Relaxed structures from a DFT study of the reaction N-H* + N-AlMe2* → (N)2AlMe* + CH4 (later ligand exchange; following N-H* + AlMe3 → N-AlMe2* + CH4; the grafted Al is bonded to one N and one NH2 of the surface) on AlN(10-10), with one NH2 on each top Al and one H on each top N

They can include metastable forms and reference structures, such as a clean host or a free molecule. Learned potentials proposed many of the starting structures, and made any amorphous part.

A slab (Al49CH37N60), relaxed in r2SCAN+rVV10 with the first 72 atoms held:
147
Lattice="10.556 0 0 -4.6852 8.7729 0 0 0 30" pbc="T T F"
H 1.182 0.505 6
H 3.919 1.971 6
H 6.657 3.428 6
H -1.161 4.895 6
H 1.577 6.352 6
H 4.315 7.818 6
H 2.739 0.37 6.476
H 5.476 1.83 6.475
H 8.215 3.294 6.476
H 0.396 4.754 6.475
H 3.135 6.218 6.476
H 5.872 7.679 6.476
N 1.778 0.233 6.77
N 4.515 1.695 6.77
N 7.253 3.156 6.771
N -0.566 4.62 6.77
N 2.173 6.081 6.771
N 4.91 7.544 6.77
H 8.093 1.277 7.665
H 0.274 2.738 7.665
H 3.012 4.201 7.665
H 5.75 5.662 7.665
H -2.068 7.125 7.665
H 0.67 8.586 7.665
Al 1.391 0.721 8.49
Al 4.128 2.183 8.49
Al 6.866 3.645 8.49
Al -0.952 5.107 8.49
Al 1.786 6.569 8.49
Al 4.524 8.031 8.49
N 8.298 0.921 8.607
N 0.48 2.384 8.607
N 3.218 3.846 8.607
N 5.956 5.308 8.607
N -1.863 6.77 8.607
N 0.875 8.232 8.607
N 3.023 0.95 9.423
N 5.761 2.412 9.423
N -2.057 3.875 9.423
N 0.681 5.337 9.423
N 3.418 6.799 9.423
N -4.4 8.261 9.423
Al 6.633 0.752 9.457
Al 9.371 2.214 9.457
Al 1.553 3.676 9.457
Al 4.29 5.138 9.457
Al 7.028 6.6 9.457
Al -0.79 8.062 9.457
Al 0.003 0.001 11.213
N 6.924 0.212 11.232
Al 2.741 1.463 11.213
N -0.894 1.674 11.232
Al 5.479 2.925 11.213
N 1.843 3.136 11.232
Al -2.339 4.387 11.213
N 4.581 4.598 11.232
Al 0.398 5.849 11.213
N -3.237 6.06 11.232
Al 3.136 7.311 11.213
N -0.499 7.522 11.232
Al 5.278 0.001 12.131
N 1.648 0.213 12.116
Al 8.016 1.463 12.131
N 4.386 1.676 12.116
Al 0.198 2.925 12.131
N 7.124 3.138 12.116
Al 2.936 4.387 12.131
N -0.694 4.6 12.116
Al 5.673 5.849 12.131
N 2.043 6.062 12.116
Al -2.145 7.311 12.131
N 4.781 7.524 12.116
Al 1.367 0.724 13.925
N 8.304 0.953 13.909
Al 4.101 2.189 13.908
N 0.486 2.405 13.916
Al 6.843 3.659 13.905
N 3.216 3.863 13.92
Al -0.976 5.122 13.906
N 5.957 5.332 13.923
Al 1.764 6.569 13.901
N -1.875 6.797 13.93
Al 4.51 8.048 13.9
N 0.871 8.25 13.917
Al 6.652 0.739 14.783
N 3.019 0.934 14.825
Al -1.155 2.2 14.804
N 5.748 2.406 14.805
Al 1.574 3.66 14.826
N 8.487 3.871 14.808
Al 4.31 5.112 14.824
N 0.662 5.324 14.794
Al 7.031 6.59 14.835
N 3.428 6.786 14.751
Al -0.768 8.034 14.829
N 6.131 8.258 14.847
Al 3.11 7.259 16.522
N 6.972 0.224 16.55
Al 2.74 1.472 16.606
N -0.871 1.687 16.595
Al 5.449 2.945 16.585
N 1.863 3.128 16.615
Al -2.368 4.441 16.571
N 4.593 4.606 16.623
Al 0.453 5.863 16.603
N -3.257 6.099 16.642
N -0.476 7.521 16.631
Al 5.794 8.748 16.656
Al 8.037 1.5 17.414
N 7.129 3.127 17.413
N -0.698 4.584 17.417
N 2.066 6.06 17.406
N 1.63 0.192 17.456
N 4.441 1.591 17.473
Al 0.227 2.929 17.512
Al 2.919 4.442 17.544
Al -2.114 7.311 17.544
Al 0.699 8.707 17.49
Al 5.639 5.878 17.585
N 4.653 7.53 17.593
H 6.899 3.507 18.343
H 1.473 0.488 18.422
H 4.188 2.007 18.383
H -0.873 4.939 18.364
N 8.424 1.016 19.219
N 3.342 3.757 19.218
N 6.144 5.246 19.244
Al 3.539 7.884 19.157
N 1.493 8.126 19.171
N 0.427 2.472 19.295
N -1.75 6.889 19.3
H 1.218 7.151 19.285
H 9.39 1.339 19.412
H 4.281 3.971 19.541
H 7.113 5.424 19.491
H 1.388 2.353 19.599
H -0.846 7.117 19.69
H 7.832 1.455 19.917
H 0.004 3.092 19.978
H 2.717 3.962 19.987
H -2.432 7.111 20.015
H 1.214 8.619 20.019
H 5.594 5.468 20.062
H 3.674 5.98 20.939
C 3.892 7.05 20.895
H 4.927 7.192 21.222
H 3.259 7.53 21.652

A slab (Al49CH37N60), relaxed in r2SCAN+rVV10 with the first 72 atoms held:
147
Lattice="10.556 0 0 -4.6852 8.7729 0 0 0 30" pbc="T T F"
H 1.182 0.505 6
H 3.92 1.971 6
H 6.657 3.428 6
H -1.161 4.895 6
H 1.577 6.352 6
H 4.315 7.818 6
H 2.739 0.37 6.476
H 5.476 1.83 6.475
H 8.215 3.294 6.476
H 0.396 4.754 6.476
H 3.135 6.218 6.476
H 5.872 7.679 6.476
N 1.778 0.233 6.77
N 4.515 1.695 6.77
N 7.253 3.156 6.77
N -0.566 4.62 6.77
N 2.173 6.081 6.771
N 4.91 7.544 6.77
H 8.093 1.277 7.665
H 0.274 2.738 7.665
H 3.012 4.201 7.665
H 5.75 5.662 7.665
H -2.068 7.125 7.665
H 0.67 8.586 7.665
Al 1.391 0.721 8.49
Al 4.128 2.183 8.49
Al 6.866 3.645 8.49
Al -0.952 5.107 8.49
Al 1.786 6.569 8.49
Al 4.524 8.031 8.49
N 8.298 0.921 8.608
N 0.48 2.384 8.607
N 3.218 3.846 8.607
N 5.956 5.308 8.607
N -1.863 6.77 8.607
N 0.875 8.232 8.607
N 3.023 0.95 9.423
N 5.761 2.412 9.423
N -2.057 3.875 9.423
N 0.681 5.337 9.423
N 3.418 6.799 9.423
N -4.4 8.261 9.423
Al 6.633 0.752 9.457
Al 9.371 2.214 9.457
Al 1.553 3.676 9.457
Al 4.29 5.138 9.457
Al 7.028 6.6 9.457
Al -0.79 8.062 9.457
Al 0.003 0.001 11.213
N 6.924 0.212 11.232
Al 2.741 1.463 11.213
N -0.894 1.674 11.232
Al 5.479 2.925 11.213
N 1.844 3.136 11.232
Al -2.339 4.387 11.213
N 4.581 4.598 11.232
Al 0.398 5.849 11.213
N -3.237 6.06 11.232
Al 3.136 7.311 11.213
N -0.499 7.522 11.232
Al 5.278 0.001 12.131
N 1.648 0.214 12.116
Al 8.016 1.463 12.131
N 4.386 1.676 12.116
Al 0.198 2.925 12.131
N 7.124 3.138 12.116
Al 2.936 4.387 12.131
N -0.694 4.6 12.116
Al 5.673 5.849 12.131
N 2.043 6.062 12.116
Al -2.145 7.311 12.131
N 4.781 7.524 12.116
Al 1.374 0.742 13.899
N 8.295 0.94 13.915
Al 4.107 2.199 13.905
N 0.471 2.414 13.934
Al 6.853 3.659 13.907
N 3.204 3.864 13.923
Al -0.959 5.117 13.928
N 5.95 5.324 13.918
Al 1.76 6.579 13.905
N -1.868 6.783 13.914
Al 4.508 8.039 13.898
N 0.859 8.251 13.908
Al 6.638 0.735 14.79
N 3.017 0.951 14.807
Al 9.376 2.183 14.837
N 5.756 2.415 14.802
Al 1.561 3.672 14.842
N -2.057 3.861 14.822
Al 4.303 5.105 14.823
Al 7.045 6.567 14.814
N 3.415 6.779 14.774
Al -0.785 8.033 14.811
N -4.392 8.253 14.779
N 0.684 5.351 14.856
Al 0.001 0.024 16.543
N 6.877 0.183 16.548
Al 3.134 7.315 16.535
Al 2.717 1.526 16.572
N 9.628 1.651 16.636
Al 5.477 2.951 16.585
N 1.82 3.18 16.646
Al -2.335 4.376 16.608
N 4.564 4.591 16.62
N 7.324 6.026 16.6
N -0.528 7.51 16.599
Al 0.463 5.904 16.676
N 4.84 7.48 17.335
Al 5.228 0.005 17.444
N 1.665 0.211 17.403
N 4.388 1.672 17.412
N 7.157 3.059 17.478
N -0.663 4.598 17.471
Al 5.683 5.816 17.523
Al -2.172 7.288 17.509
Al 7.979 1.319 17.592
Al 0.174 2.89 17.558
Al 2.918 4.446 17.607
N 2.108 6.192 17.63
H 1.452 0.561 18.345
H 4.207 2.067 18.347
H 4.596 7.888 18.255
H 6.946 3.463 18.401
H -0.839 4.898 18.434
N 7.944 0.237 19.088
N 5.871 5.221 19.244
N 0.571 8.171 19.241
N 0.297 2.264 19.277
N 3.145 3.659 19.256
N -2.01 6.825 19.284
Al 2.299 7.367 19.276
H -0.231 7.551 19.431
H 2.476 2.928 19.477
H -0.371 1.561 19.571
H 5.201 4.529 19.56
H -2.48 5.969 19.56
H 5.254 0.145 19.928
H 8.269 0.54 20.002
H 6.032 5.862 20.009
H -2.251 7.512 19.989
H 0.459 2.876 20.066
H 3.211 4.242 20.079
C 2.674 6.479 20.986
H 3.679 6.057 21.075
H 1.956 5.685 21.217
H 2.582 7.224 21.786

A slab (Al49CH37N60), relaxed in r2SCAN+rVV10 with the first 72 atoms held:
147
Lattice="10.556 0 0 -4.6852 8.7729 0 0 0 30" pbc="T T F"
H 1.182 0.505 6
H 3.92 1.971 6
H 6.657 3.428 6
H -1.161 4.895 6
H 1.577 6.352 6
H 4.315 7.818 6
H 2.739 0.37 6.476
H 5.476 1.83 6.475
H 8.215 3.294 6.476
H 0.396 4.754 6.476
H 3.135 6.218 6.476
H 5.872 7.679 6.476
N 1.778 0.233 6.77
N 4.515 1.695 6.77
N 7.253 3.156 6.77
N -0.566 4.62 6.77
N 2.173 6.081 6.771
N 4.91 7.544 6.77
H 8.093 1.277 7.665
H 0.274 2.738 7.665
H 3.012 4.201 7.665
H 5.75 5.662 7.665
H -2.068 7.125 7.665
H 0.67 8.586 7.665
Al 1.391 0.721 8.49
Al 4.128 2.183 8.49
Al 6.866 3.645 8.49
Al -0.952 5.107 8.49
Al 1.786 6.569 8.49
Al 4.524 8.031 8.49
N 8.298 0.921 8.608
N 0.48 2.384 8.607
N 3.218 3.846 8.607
N 5.956 5.308 8.607
N -1.863 6.77 8.607
N 0.875 8.232 8.607
N 3.023 0.95 9.423
N 5.761 2.412 9.423
N -2.057 3.875 9.423
N 0.681 5.337 9.423
N 3.418 6.799 9.423
N -4.4 8.261 9.423
Al 6.633 0.752 9.457
Al 9.371 2.214 9.457
Al 1.553 3.676 9.457
Al 4.29 5.138 9.457
Al 7.028 6.6 9.457
Al -0.79 8.062 9.457
Al 0.003 0.001 11.213
N 6.924 0.212 11.232
Al 2.741 1.463 11.213
N -0.894 1.674 11.232
Al 5.479 2.925 11.213
N 1.844 3.136 11.232
Al -2.339 4.387 11.213
N 4.581 4.598 11.232
Al 0.398 5.849 11.213
N -3.237 6.06 11.232
Al 3.136 7.311 11.213
N -0.499 7.522 11.232
Al 5.278 0.001 12.131
N 1.648 0.214 12.116
Al 8.016 1.463 12.131
N 4.386 1.676 12.116
Al 0.198 2.925 12.131
N 7.124 3.138 12.116
Al 2.936 4.387 12.131
N -0.694 4.6 12.116
Al 5.673 5.849 12.131
N 2.043 6.062 12.116
Al -2.145 7.311 12.131
N 4.781 7.524 12.116
Al 1.368 0.732 13.904
N 8.296 0.941 13.917
Al 4.109 2.195 13.904
N 0.476 2.407 13.919
Al 6.846 3.658 13.903
N 3.215 3.868 13.92
Al -0.968 5.119 13.908
N 5.947 5.331 13.922
Al 1.767 6.583 13.908
N -1.868 6.789 13.917
Al 4.499 8.038 13.915
N 0.872 8.255 13.915
Al 6.652 0.728 14.818
N 3.014 0.943 14.798
Al -1.17 2.191 14.819
N 5.758 2.407 14.801
Al 1.569 3.655 14.821
N -2.063 3.867 14.799
Al 4.3 5.12 14.825
N 0.682 5.332 14.81
Al -3.513 6.579 14.823
N 3.402 6.791 14.83
Al -0.775 8.041 14.812
N -4.405 8.253 14.805
Al -0.007 0.015 16.581
N 6.927 0.207 16.602
Al 2.726 1.486 16.572
N 9.662 1.667 16.607
Al 5.461 2.954 16.572
N 1.837 3.142 16.611
Al -2.348 4.412 16.57
N 4.569 4.609 16.617
Al 0.41 5.87 16.59
N 7.315 6.063 16.615
Al 3.1 7.309 16.626
N -0.49 7.522 16.591
N 1.67 0.184 17.43
N 4.395 1.661 17.405
N 7.134 3.124 17.416
N -0.675 4.572 17.414
N 4.791 7.508 17.439
Al 5.279 0.008 17.515
Al 8.023 1.441 17.535
Al 0.198 2.898 17.536
Al 5.674 5.833 17.547
Al -2.114 7.28 17.537
Al 2.938 4.365 17.557
N 2.027 6.053 17.588
H 4.205 2.066 18.336
H -0.911 4.966 18.339
H 1.511 0.551 18.376
H 6.982 3.468 18.37
H 4.613 7.897 18.376
N 3.218 3.628 19.214
N -1.821 6.628 19.223
N 0.879 8.227 19.219
N 8.254 0.899 19.271
N 0.432 2.325 19.261
N 5.867 5.307 19.286
Al 1.533 6.587 19.314
H 2.493 2.976 19.506
H 7.419 0.433 19.618
H -0.149 1.553 19.566
H 5.358 4.495 19.609
H -2.559 6.08 19.652
H -1.36 7.189 19.924
H 8.522 1.585 19.964
H 0.478 2.982 20.029
H 3.444 4.195 20.017
H 5.906 5.971 20.048
H 0.523 8.72 20.025
H 1.376 4.71 21.123
C 1.709 5.747 21.064
H 2.743 5.769 21.424
H 1.115 6.332 21.772
